Relaxed structures from a DFT study of Zr in place of Al at the 180° domain wall on (21-30) in wurtzite AlN

They can include metastable forms and reference structures, such as a clean host or a free molecule. Learned potentials proposed many of the starting structures, and made any amorphous part.

The defect with the wall at one place (Al107N108Zr, charge +1), relaxed in r2SCAN+rVV10:
216
Lattice="9.9454 0 0 0 8.2116 0 -0.0002 2.931 27.5021" pbc="T T T"
N 2.635 0.239 0.382
N 7.606 0.241 0.386
Al 4.55 0.251 0.395
Al 9.52 0.251 0.403
N 0.149 1.982 0.723
Al 2.064 1.968 0.73
N 5.12 1.983 0.72
Al 7.034 1.97 0.731
N 2.631 5.526 1.402
Al 4.551 5.529 1.416
N 7.603 5.527 1.404
Al 9.523 5.529 1.419
N 0.163 7.276 1.72
Al 2.048 7.271 1.713
N 5.134 7.277 1.716
Al 7.019 7.271 1.715
N 2.646 2.589 2.394
Al 4.536 2.587 2.393
N 7.619 2.59 2.395
Al 9.509 2.588 2.395
N 0.161 4.339 2.732
Al 2.051 4.344 2.728
N 5.133 4.339 2.731
Al 7.023 4.345 2.729
N 2.642 7.866 3.404
Al 4.538 7.868 3.412
N 7.615 7.866 3.405
Al 9.511 7.868 3.414
N 0.157 1.413 3.745
Al 2.054 1.411 3.748
N 5.129 1.413 3.745
Al 7.026 1.411 3.748
N 2.643 4.93 4.42
Al 4.539 4.929 4.425
N 7.616 4.93 4.421
Al 9.512 4.929 4.425
N 0.157 6.688 4.756
Al 2.055 6.689 4.755
N 5.129 6.688 4.756
Al 7.027 6.689 4.756
N 2.643 1.999 5.438
Al 4.541 1.998 5.438
N 7.616 1.999 5.438
Al 9.514 1.998 5.438
N 0.157 3.757 5.772
Al 2.053 3.758 5.768
N 5.13 3.757 5.773
Al 7.025 3.758 5.769
N 2.643 7.274 6.449
Al 4.54 7.276 6.445
N 7.615 7.274 6.448
Al 9.512 7.276 6.444
N 0.156 0.821 6.788
Al 2.052 0.819 6.781
N 5.129 0.821 6.79
Al 7.024 0.819 6.781
N 2.647 4.348 7.462
Al 4.537 4.342 7.465
N 7.62 4.348 7.462
Al 9.51 4.342 7.463
N 0.161 6.098 7.796
Al 2.05 6.1 7.799
N 5.132 6.098 7.799
Al 7.021 6.1 7.798
N 2.649 1.409 8.478
Al 4.535 1.415 8.481
N 7.622 1.41 8.478
Al 9.507 1.415 8.479
N 0.147 3.159 8.787
Al 2.066 3.157 8.776
N 5.117 3.16 8.791
Al 7.037 3.158 8.776
N 2.635 6.704 9.472
Al 4.55 6.718 9.463
N 7.606 6.707 9.469
Al 9.52 6.719 9.456
N 0.15 8.446 9.81
Al 2.064 8.435 9.799
N 5.12 8.448 9.814
Al 7.035 8.437 9.799
Al 0.248 3.769 10.553
N 2.162 3.757 10.562
Al 5.221 3.77 10.56
N 7.134 3.759 10.562
Al 2.738 5.487 10.892
N 4.65 5.5 10.9
Al 7.707 5.489 10.888
N 9.622 5.499 10.886
Al 0.247 9.047 11.577
N 2.167 9.044 11.585
Al 5.221 9.048 11.583
N 7.14 9.046 11.583
Al 2.753 2.577 11.877
N 4.639 2.585 11.9
Al 7.724 2.578 11.875
N 9.609 2.583 11.889
Al 0.269 6.108 12.533
N 2.158 6.108 12.573
Al 5.238 6.107 12.556
N 7.126 6.109 12.566
Al 2.754 7.863 12.896
N 4.643 7.859 12.917
Al 7.723 7.862 12.892
N 9.615 7.853 12.906
Al 0.267 3.172 13.564
N 2.162 3.173 13.588
Al 5.24 3.175 13.581
N 7.137 3.174 13.587
Al 2.756 4.929 13.909
N 4.649 4.934 13.927
Al 7.724 4.934 13.901
N 9.622 4.936 13.891
Al 0.271 8.44 14.579
N 2.164 8.445 14.608
Al 5.241 8.449 14.596
N 7.138 8.445 14.602
Al 2.757 1.995 14.924
N 4.652 1.997 14.943
Al 7.723 1.991 14.92
N 9.623 1.979 14.915
Al 0.278 5.536 15.541
N 2.172 5.516 15.625
Al 5.244 5.53 15.6
N 7.134 5.532 15.603
Al 7.727 7.284 15.949
Al 2.759 7.282 15.954
N 4.652 7.281 15.966
N 9.633 7.278 15.97
Al 0.281 2.554 16.576
N 2.175 2.591 16.637
Al 5.244 2.571 16.628
N 7.135 2.57 16.629
N 9.578 4.306 16.823
Al 2.81 4.339 16.944
Al 7.674 4.331 16.917
N 4.699 4.348 16.979
Al 0.28 7.929 17.634
Al 5.247 7.875 17.645
N 7.14 7.879 17.646
N 2.173 7.866 17.665
Al 2.763 9.633 17.997
N 4.654 9.628 18
Al 7.729 9.636 17.993
N 9.636 9.674 17.996
Zr 0.195 4.932 18.676
N 2.265 4.931 18.677
Al 5.275 4.931 18.678
N 7.232 4.93 18.677
Al 2.81 6.724 19.026
N 4.699 6.696 19.02
Al 7.676 6.75 19.033
N 9.582 6.856 19.051
Al 0.278 10.156 19.731
N 2.174 10.212 19.7
Al 5.246 10.192 19.699
N 7.139 10.186 19.697
N 4.699 3.757 20.038
Al 2.81 3.739 20.066
Al 7.675 3.722 20.087
N 9.578 3.661 20.162
N 2.175 7.274 20.711
Al 5.244 7.28 20.739
N 7.134 7.279 20.736
Al 0.281 7.311 20.776
Al 2.762 9.039 21.073
N 4.653 9.038 21.059
Al 7.727 9.035 21.081
N 9.625 9.037 21.096
N 2.172 4.337 21.73
Al 0.277 4.325 21.816
Al 5.243 4.345 21.759
N 7.133 4.343 21.755
Al 2.759 6.101 22.086
N 4.651 6.102 22.074
Al 7.726 6.101 22.091
N 9.63 6.093 22.072
Al 0.268 9.625 22.793
N 2.165 9.621 22.755
Al 5.238 9.622 22.768
N 7.137 9.624 22.759
Al 2.759 3.166 23.107
N 4.649 3.17 23.093
Al 7.724 3.168 23.118
N 9.621 3.165 23.133
Al 0.266 6.688 23.79
N 2.161 6.684 23.765
Al 5.239 6.689 23.78
N 7.138 6.685 23.77
Al 2.755 8.442 24.116
N 4.65 8.445 24.107
Al 7.724 8.443 24.12
N 9.62 8.441 24.117
Al 0.268 3.754 24.827
N 2.157 3.759 24.784
Al 5.237 3.755 24.803
N 7.126 3.76 24.791
Al 2.754 5.513 25.137
N 4.643 5.512 25.119
Al 7.724 5.512 25.141
N 9.614 5.511 25.126
Al 0.266 9.038 25.825
N 2.152 9.032 25.797
Al 5.239 9.04 25.817
N 7.124 9.033 25.8
Al 2.736 10.78 26.115
N 4.653 10.784 26.113
Al 7.706 10.781 26.12
N 9.626 10.78 26.126
Al 0.249 6.131 26.806
N 2.163 6.117 26.794
Al 5.222 6.13 26.801
N 7.136 6.118 26.797
Al 2.735 7.847 27.136
Al 7.707 7.848 27.138
N 4.648 7.86 27.132
N 9.621 7.859 27.138

The defect with the wall at one place (Al107N108Zr, charge +1), relaxed in r2SCAN+rVV10:
216
Lattice="9.9454 0 0 0 8.2116 0 -0.0002 2.931 27.5021" pbc="T T T"
N 2.651 0.241 0.367
N 7.623 0.239 0.368
Al 4.564 0.252 0.365
Al 9.536 0.25 0.358
N 0.163 1.981 0.691
Al 2.078 1.971 0.693
N 5.135 1.982 0.706
Al 7.047 1.969 0.697
N 2.645 5.528 1.389
Al 4.564 5.53 1.389
N 7.618 5.526 1.391
Al 9.538 5.529 1.383
N 0.175 7.276 1.694
Al 2.061 7.272 1.681
N 5.147 7.279 1.706
Al 7.032 7.271 1.683
Al 9.516 2.59 2.338
N 2.659 2.591 2.372
Al 4.547 2.589 2.362
N 7.628 2.59 2.378
N 0.171 4.335 2.712
Al 2.063 4.344 2.698
N 5.142 4.341 2.722
Al 7.032 4.345 2.702
N 2.648 7.867 3.393
Al 4.545 7.869 3.387
N 7.623 7.866 3.394
Al 9.519 7.865 3.37
N 0.164 1.418 3.696
Al 2.062 1.415 3.707
N 5.137 1.416 3.733
Al 7.03 1.411 3.715
N 2.648 4.927 4.408
Al 4.544 4.93 4.402
N 7.621 4.927 4.414
Al 9.515 4.921 4.385
N 0.162 6.672 4.721
Al 2.063 6.684 4.726
N 5.134 6.691 4.748
Al 7.028 6.688 4.729
Al 9.508 2.017 5.347
N 2.652 2.014 5.409
Al 4.542 2.012 5.406
N 7.614 1.998 5.431
N 0.153 3.76 5.776
Al 2.059 3.766 5.755
N 5.134 3.763 5.771
Al 7.027 3.764 5.76
Al 9.505 7.248 6.382
N 2.651 7.263 6.435
Al 4.542 7.264 6.434
N 7.611 7.284 6.443
N 0.208 0.787 6.629
Al 2.111 0.813 6.723
Al 6.975 0.82 6.75
N 5.087 0.83 6.785
Al 9.506 4.41 7.44
N 7.612 4.347 7.471
N 2.645 4.361 7.452
Al 4.539 4.357 7.451
Al 2.057 6.117 7.799
N 5.132 6.11 7.806
Al 7.023 6.114 7.804
N 0.149 6.156 7.802
N 2.553 1.412 8.483
Al 4.51 1.412 8.484
N 7.519 1.412 8.483
Zr 9.589 1.414 8.482
Al 2.11 3.231 8.839
N 5.086 3.178 8.826
Al 6.975 3.206 8.832
N 0.204 3.337 8.857
Al 9.507 6.638 9.537
N 2.646 6.668 9.503
Al 4.539 6.673 9.506
N 7.611 6.693 9.506
N 5.086 8.45 9.845
Al 2.11 8.415 9.893
Al 6.975 8.432 9.872
N 0.206 8.355 9.969
N 2.651 3.76 10.542
Al 4.541 3.761 10.545
N 7.61 3.755 10.517
Al 9.504 3.792 10.582
N 0.16 5.519 10.902
Al 2.059 5.517 10.887
N 5.132 5.519 10.865
Al 7.023 5.52 10.88
N 7.613 9.03 11.536
N 2.652 9.036 11.561
Al 4.542 9.038 11.566
Al 9.507 9.018 11.623
N 0.154 2.574 11.879
Al 2.059 2.582 11.898
N 5.134 2.583 11.881
Al 7.026 2.583 11.893
N 2.648 6.106 12.565
Al 4.546 6.104 12.574
N 7.62 6.102 12.562
Al 9.517 6.107 12.599
N 0.164 7.858 12.939
Al 2.06 7.861 12.924
N 5.135 7.863 12.899
Al 7.026 7.859 12.914
N 2.647 3.167 13.576
Al 4.545 3.17 13.586
N 7.623 3.166 13.571
Al 9.519 3.169 13.596
N 0.164 4.923 13.924
Al 2.061 4.925 13.926
N 5.135 4.927 13.913
Al 7.03 4.923 13.923
Al 4.548 8.448 14.609
Al 9.517 8.448 14.633
N 2.658 8.453 14.597
N 7.627 8.453 14.591
N 0.17 1.992 14.933
Al 2.061 1.994 14.947
N 5.142 1.993 14.926
Al 7.03 1.994 14.943
N 2.66 5.515 15.607
Al 4.546 5.521 15.624
N 7.633 5.514 15.603
Al 9.518 5.519 15.632
N 0.158 7.262 15.932
Al 2.078 7.263 15.927
N 5.131 7.265 15.919
Al 7.048 7.261 15.921
N 2.649 2.6 16.603
Al 4.563 2.612 16.607
N 7.621 2.599 16.6
Al 9.535 2.613 16.612
N 0.163 4.34 16.944
Al 2.077 4.33 16.945
N 5.136 4.341 16.939
Al 7.049 4.329 16.942
Al 0.264 7.875 17.711
N 2.178 7.865 17.695
Al 5.234 7.875 17.703
N 7.149 7.863 17.69
Al 2.75 9.594 18.04
N 4.665 9.607 18.028
Al 7.72 9.593 18.038
N 9.635 9.606 18.031
Al 0.261 4.942 18.727
N 2.18 4.94 18.712
Al 5.233 4.942 18.724
N 7.153 4.939 18.71
Al 2.764 6.684 19.023
N 4.649 6.69 19.024
Al 7.736 6.684 19.021
N 9.621 6.689 19.028
Al 0.275 10.212 19.703
N 2.165 10.214 19.703
Al 5.248 10.212 19.701
N 7.138 10.213 19.702
Al 2.761 3.758 20.037
N 4.651 3.752 20.039
Al 7.733 3.757 20.036
N 9.623 3.752 20.04
Al 0.273 7.28 20.722
N 2.169 7.279 20.714
Al 5.246 7.28 20.72
N 7.142 7.279 20.713
Al 2.758 9.036 21.056
N 4.655 9.037 21.053
Al 7.731 9.035 21.056
N 9.627 9.037 21.053
Al 0.272 4.342 21.733
N 2.168 4.343 21.729
Al 5.245 4.342 21.733
N 7.14 4.343 21.728
Al 2.757 6.102 22.064
N 4.655 6.101 22.064
Al 7.729 6.102 22.063
N 9.627 6.1 22.064
Al 0.27 9.622 22.745
N 2.168 9.624 22.746
Al 5.243 9.622 22.746
N 7.141 9.623 22.746
Al 2.759 3.171 23.076
N 4.654 3.17 23.081
Al 7.731 3.171 23.076
N 9.627 3.17 23.08
Al 0.272 6.689 23.751
N 2.168 6.687 23.756
Al 5.244 6.689 23.753
N 7.141 6.687 23.756
Al 2.76 8.444 24.089
N 4.655 8.445 24.098
Al 7.732 8.443 24.089
N 9.628 8.445 24.096
Al 0.274 3.755 24.771
N 2.164 3.761 24.77
Al 5.247 3.755 24.773
N 7.137 3.76 24.77
Al 2.763 5.513 25.106
N 4.652 5.511 25.107
Al 7.734 5.513 25.107
N 9.624 5.51 25.103
Al 0.277 9.04 25.787
N 2.163 9.035 25.786
Al 5.25 9.04 25.789
N 7.135 9.033 25.786
Al 2.748 10.783 26.084
N 4.667 10.785 26.099
Al 7.718 10.782 26.084
N 9.637 10.783 26.095
Al 0.264 6.132 26.763
N 2.179 6.12 26.777
Al 5.234 6.131 26.771
N 7.149 6.117 26.78
Al 2.75 7.85 27.106
Al 7.72 7.848 27.106
N 4.664 7.861 27.122
N 9.634 7.859 27.117

The defect with the wall at one place (Al107N108Zr, charge +1), relaxed in r2SCAN+rVV10:
216
Lattice="9.9454 0 0 0 8.2116 0 -0.0002 2.931 27.5021" pbc="T T T"
N 2.642 0.24 0.373
N 7.615 0.24 0.374
Al 4.556 0.251 0.378
Al 9.528 0.251 0.378
N 0.155 1.981 0.711
Al 2.07 1.969 0.713
N 5.128 1.981 0.712
Al 7.042 1.969 0.714
N 2.64 5.527 1.394
Al 4.559 5.529 1.399
N 7.612 5.527 1.394
Al 9.531 5.529 1.398
N 0.17 7.277 1.706
Al 2.055 7.271 1.695
N 5.142 7.277 1.707
Al 7.027 7.271 1.696
N 2.654 2.589 2.385
Al 4.543 2.587 2.377
N 7.626 2.589 2.386
Al 9.516 2.587 2.375
N 0.168 4.339 2.718
Al 2.058 4.344 2.71
N 5.14 4.339 2.722
Al 7.03 4.344 2.71
N 2.65 7.865 3.396
Al 4.545 7.867 3.395
N 7.622 7.866 3.396
Al 9.518 7.867 3.393
N 0.164 1.411 3.733
Al 2.061 1.41 3.729
N 5.136 1.412 3.736
Al 7.033 1.41 3.731
N 2.651 4.93 4.41
Al 4.546 4.929 4.407
N 7.623 4.93 4.41
Al 9.518 4.929 4.401
N 0.164 6.687 4.745
Al 2.062 6.688 4.738
N 5.136 6.688 4.748
Al 7.034 6.689 4.739
N 2.65 1.998 5.429
Al 4.548 1.997 5.421
N 7.623 1.998 5.43
Al 9.521 1.996 5.416
Al 2.06 3.757 5.747
Al 7.031 3.757 5.748
N 0.165 3.755 5.752
N 5.137 3.756 5.763
N 2.649 7.273 6.441
Al 4.547 7.275 6.431
N 7.622 7.273 6.442
Al 9.519 7.274 6.426
N 0.162 0.819 6.776
Al 2.057 0.818 6.762
N 5.137 0.821 6.782
Al 7.032 0.819 6.766
N 2.656 4.348 7.449
Al 4.544 4.343 7.446
Al 9.515 4.341 7.428
N 7.625 4.347 7.45
N 0.166 6.091 7.786
Al 2.056 6.097 7.784
N 5.138 6.097 7.795
Al 7.027 6.099 7.785
N 2.658 1.407 8.467
Al 4.542 1.413 8.466
N 7.627 1.411 8.477
Al 9.514 1.414 8.459
N 0.164 3.161 8.748
Al 2.084 3.155 8.753
N 5.115 3.162 8.784
Al 7.035 3.161 8.757
Al 9.524 6.71 9.44
N 2.637 6.696 9.468
Al 4.551 6.713 9.454
N 7.613 6.704 9.466
N 0.167 8.429 9.78
Al 2.082 8.43 9.78
N 5.117 8.445 9.809
Al 7.032 8.431 9.787
Al 0.252 3.792 10.483
Al 5.224 3.783 10.545
N 7.128 3.778 10.544
N 2.164 3.756 10.559
Al 2.739 5.492 10.897
N 4.649 5.506 10.906
Al 7.705 5.501 10.895
N 9.629 5.506 10.911
Al 0.253 9.018 11.529
N 2.171 9.05 11.578
Al 5.221 9.034 11.582
N 7.131 9.031 11.579
N 9.558 2.546 11.735
Al 7.672 2.568 11.828
Al 2.801 2.572 11.851
N 4.679 2.589 11.899
N 2.16 6.11 12.585
Al 5.24 6.118 12.562
N 7.126 6.126 12.57
Al 0.274 6.173 12.55
Al 2.754 7.875 12.913
N 4.639 7.865 12.924
Al 7.721 7.878 12.913
N 9.621 7.911 12.921
Zr 0.187 3.178 13.592
N 2.255 3.173 13.595
Al 5.268 3.175 13.599
N 7.225 3.174 13.594
N 4.691 4.939 13.94
Al 2.802 4.965 13.946
Al 7.668 4.991 13.954
N 9.575 5.099 13.972
Al 5.24 8.433 14.623
N 7.133 8.428 14.62
N 2.167 8.452 14.62
Al 0.273 8.399 14.653
Al 2.801 1.981 14.983
N 4.693 1.999 14.957
Al 7.669 1.965 15.004
N 9.575 1.906 15.079
N 2.17 5.515 15.631
Al 5.239 5.521 15.659
N 7.129 5.521 15.656
Al 0.276 5.553 15.696
Al 2.757 7.28 15.993
N 4.648 7.279 15.98
Al 7.721 7.277 16.001
N 9.62 7.28 16.015
N 2.169 2.579 16.65
Al 0.275 2.569 16.735
Al 5.24 2.587 16.679
N 7.131 2.584 16.675
Al 2.756 4.343 17.006
N 4.648 4.344 16.994
Al 7.723 4.343 17.011
N 9.627 4.335 16.993
Al 0.267 7.868 17.71
N 2.163 7.863 17.674
Al 5.237 7.864 17.686
N 7.135 7.866 17.678
Al 2.756 9.618 18.03
N 4.648 9.622 18.013
Al 7.722 9.62 18.04
N 9.619 9.617 18.052
Al 0.265 4.93 18.71
N 2.16 4.929 18.684
Al 5.238 4.93 18.701
N 7.137 4.929 18.689
Al 2.752 6.688 19.039
N 4.648 6.689 19.025
Al 7.722 6.689 19.042
N 9.619 6.685 19.035
Al 0.266 10.208 19.742
N 2.162 10.209 19.707
Al 5.235 10.209 19.72
N 7.131 10.21 19.713
N 4.647 3.757 20.04
N 9.619 3.756 20.046
Al 2.751 3.757 20.052
Al 7.721 3.756 20.056
Al 0.263 7.274 20.737
N 2.16 7.275 20.719
Al 5.236 7.276 20.73
N 7.132 7.276 20.722
Al 2.751 9.033 21.07
N 4.646 9.034 21.059
Al 7.721 9.034 21.073
N 9.618 9.03 21.07
Al 0.263 4.344 21.747
N 2.159 4.344 21.732
Al 5.235 4.343 21.743
N 7.132 4.344 21.735
Al 2.749 6.101 22.08
N 4.646 6.101 22.071
Al 7.721 6.101 22.082
N 9.618 6.1 22.076
Al 0.262 9.62 22.767
N 2.16 9.622 22.752
Al 5.234 9.621 22.76
N 7.131 9.622 22.755
Al 2.75 3.17 23.09
N 4.646 3.17 23.085
Al 7.722 3.17 23.092
N 9.618 3.169 23.088
Al 0.263 6.688 23.771
N 2.16 6.686 23.764
Al 5.235 6.688 23.768
N 7.132 6.687 23.765
Al 2.751 8.443 24.104
N 4.646 8.445 24.103
Al 7.723 8.443 24.106
N 9.619 8.444 24.107
Al 0.265 3.755 24.787
N 2.155 3.76 24.775
Al 5.237 3.755 24.785
N 7.128 3.76 24.776
Al 2.753 5.512 25.122
N 4.643 5.51 25.114
Al 7.726 5.512 25.123
N 9.615 5.509 25.115
Al 0.268 9.039 25.805
N 2.154 9.034 25.792
Al 5.241 9.039 25.803
N 7.126 9.034 25.793
Al 2.738 10.782 26.099
N 4.657 10.784 26.104
Al 7.71 10.782 26.099
N 9.629 10.784 26.105
Al 0.254 6.129 26.786
N 2.168 6.118 26.787
Al 5.226 6.129 26.785
N 7.141 6.117 26.788
Al 2.74 7.848 27.12
Al 7.712 7.848 27.121
N 4.654 7.858 27.125
N 9.626 7.858 27.125

The defect with the wall at one place (Al107N108Zr, charge +1), relaxed in r2SCAN+rVV10:
216
Lattice="9.9454 0 0 0 8.2116 0 -0.0002 2.931 27.5021" pbc="T T T"
N 2.642 0.24 0.374
N 7.615 0.24 0.374
Al 4.556 0.251 0.378
Al 9.528 0.251 0.378
N 0.155 1.981 0.711
Al 2.07 1.969 0.713
N 5.127 1.982 0.711
Al 7.042 1.97 0.713
N 2.639 5.527 1.395
Al 4.558 5.529 1.399
N 7.611 5.527 1.394
Al 9.531 5.529 1.398
N 0.169 7.276 1.706
Al 2.055 7.271 1.696
N 5.142 7.277 1.707
Al 7.027 7.271 1.695
N 2.653 2.589 2.385
Al 4.542 2.587 2.375
N 7.626 2.59 2.384
Al 9.515 2.587 2.374
N 0.168 4.339 2.72
Al 2.058 4.345 2.712
N 5.14 4.34 2.723
Al 7.03 4.345 2.71
N 2.649 7.865 3.397
Al 4.545 7.867 3.395
N 7.622 7.866 3.396
Al 9.517 7.867 3.394
N 0.163 1.411 3.732
Al 2.06 1.41 3.728
N 5.136 1.413 3.734
Al 7.032 1.411 3.728
N 2.65 4.93 4.413
Al 4.545 4.93 4.407
N 7.622 4.931 4.41
Al 9.518 4.93 4.402
N 0.163 6.688 4.748
Al 2.061 6.689 4.74
N 5.135 6.689 4.75
Al 7.033 6.69 4.739
N 2.65 1.997 5.426
Al 4.546 1.997 5.418
N 7.622 1.999 5.425
Al 9.519 1.996 5.413
Al 7.031 3.757 5.748
N 0.165 3.753 5.753
Al 2.061 3.755 5.753
N 5.135 3.756 5.763
N 2.648 7.276 6.445
Al 4.547 7.277 6.435
N 7.622 7.277 6.442
Al 9.519 7.275 6.431
N 0.162 0.823 6.774
Al 2.057 0.824 6.764
N 5.136 0.825 6.779
Al 7.032 0.824 6.764
Al 4.541 4.346 7.441
N 7.621 4.343 7.448
Al 9.517 4.343 7.423
N 2.647 4.34 7.457
N 0.16 6.094 7.792
Al 2.056 6.095 7.78
N 5.133 6.101 7.798
Al 7.028 6.099 7.776
N 2.652 1.414 8.467
Al 4.541 1.411 8.461
N 7.625 1.417 8.471
Al 9.517 1.406 8.457
N 0.167 3.168 8.784
Al 2.059 3.167 8.803
N 5.132 3.167 8.802
Al 7.015 3.17 8.78
N 2.651 6.677 9.49
Al 4.535 6.694 9.482
N 7.627 6.692 9.482
Al 9.513 6.687 9.473
N 0.166 8.421 9.776
Al 2.086 8.43 9.773
N 5.113 8.442 9.8
Al 7.034 8.436 9.775
Al 9.484 3.808 10.4
N 2.654 3.762 10.492
Al 4.575 3.795 10.464
N 7.579 3.793 10.461
N 0.149 5.51 10.837
Al 2.076 5.493 10.816
N 5.117 5.528 10.83
Al 7.027 5.526 10.805
Al 0.259 9.015 11.524
N 2.173 9.039 11.575
Al 5.227 9.034 11.572
N 7.131 9.024 11.569
N 9.574 2.523 11.765
Al 2.807 2.539 11.892
N 4.713 2.578 11.914
Al 7.645 2.554 11.854
N 2.171 6.111 12.608
Al 5.226 6.129 12.6
N 7.14 6.132 12.59
Al 0.256 6.18 12.587
Al 2.757 7.864 12.91
N 4.637 7.871 12.923
Al 7.725 7.873 12.908
N 9.62 7.915 12.921
Zr 0.194 3.179 13.587
N 2.26 3.17 13.596
Al 5.274 3.176 13.597
N 7.22 3.178 13.598
N 4.687 4.934 13.942
Al 2.804 4.964 13.942
Al 7.67 4.994 13.95
N 9.568 5.096 13.976
Al 5.242 8.438 14.623
N 7.134 8.431 14.616
N 2.168 8.453 14.618
Al 0.275 8.403 14.654
Al 2.804 1.978 14.989
N 4.694 2.001 14.959
Al 7.672 1.965 15.006
N 9.576 1.908 15.078
N 2.17 5.512 15.631
Al 5.24 5.521 15.662
N 7.129 5.52 15.656
Al 0.277 5.552 15.699
Al 2.757 7.278 15.99
N 4.648 7.279 15.977
Al 7.721 7.278 15.997
N 9.621 7.28 16.014
Al 0.274 2.569 16.735
N 2.169 2.578 16.651
Al 5.241 2.587 16.68
N 7.131 2.585 16.675
Al 2.755 4.343 17.007
N 4.647 4.344 16.996
Al 7.723 4.343 17.011
N 9.627 4.335 16.994
Al 0.267 7.867 17.71
N 2.163 7.862 17.672
Al 5.238 7.864 17.685
N 7.135 7.866 17.676
Al 2.756 9.617 18.031
N 4.648 9.622 18.013
Al 7.722 9.62 18.039
N 9.62 9.617 18.052
Al 0.265 4.929 18.711
N 2.16 4.928 18.685
Al 5.239 4.931 18.701
N 7.137 4.93 18.69
Al 2.752 6.687 19.038
N 4.649 6.689 19.025
Al 7.722 6.689 19.041
N 9.62 6.685 19.034
Al 0.266 10.208 19.742
N 2.162 10.209 19.707
Al 5.235 10.209 19.719
N 7.131 10.209 19.713
N 4.647 3.757 20.04
N 9.619 3.756 20.047
Al 2.752 3.756 20.052
Al 7.722 3.756 20.056
Al 0.263 7.274 20.737
N 2.16 7.275 20.718
Al 5.236 7.276 20.729
N 7.133 7.276 20.721
Al 2.751 9.033 21.07
N 4.646 9.033 21.059
Al 7.721 9.034 21.073
N 9.618 9.03 21.07
Al 0.263 4.343 21.747
N 2.16 4.343 21.733
Al 5.235 4.343 21.743
N 7.132 4.344 21.735
Al 2.75 6.101 22.08
N 4.646 6.101 22.07
Al 7.721 6.101 22.081
N 9.618 6.1 22.075
Al 0.262 9.62 22.767
N 2.16 9.622 22.752
Al 5.234 9.621 22.76
N 7.132 9.622 22.755
Al 2.751 3.17 23.09
N 4.646 3.17 23.085
Al 7.723 3.17 23.091
N 9.619 3.169 23.088
Al 0.263 6.688 23.771
N 2.16 6.686 23.763
Al 5.235 6.688 23.768
N 7.132 6.687 23.765
Al 2.751 8.443 24.105
N 4.647 8.445 24.103
Al 7.723 8.443 24.106
N 9.619 8.444 24.107
Al 0.265 3.755 24.787
N 2.156 3.76 24.775
Al 5.238 3.755 24.785
N 7.128 3.76 24.776
Al 2.753 5.512 25.122
N 4.643 5.51 25.113
Al 7.726 5.512 25.123
N 9.615 5.509 25.115
Al 0.269 9.039 25.805
N 2.154 9.034 25.793
Al 5.241 9.04 25.803
N 7.126 9.034 25.793
Al 2.738 10.782 26.099
N 4.657 10.784 26.104
Al 7.71 10.782 26.099
N 9.63 10.784 26.105
Al 0.254 6.129 26.785
N 2.168 6.118 26.787
Al 5.226 6.13 26.784
N 7.141 6.118 26.787
Al 2.74 7.848 27.12
Al 7.712 7.848 27.12
N 4.654 7.859 27.125
N 9.626 7.858 27.125
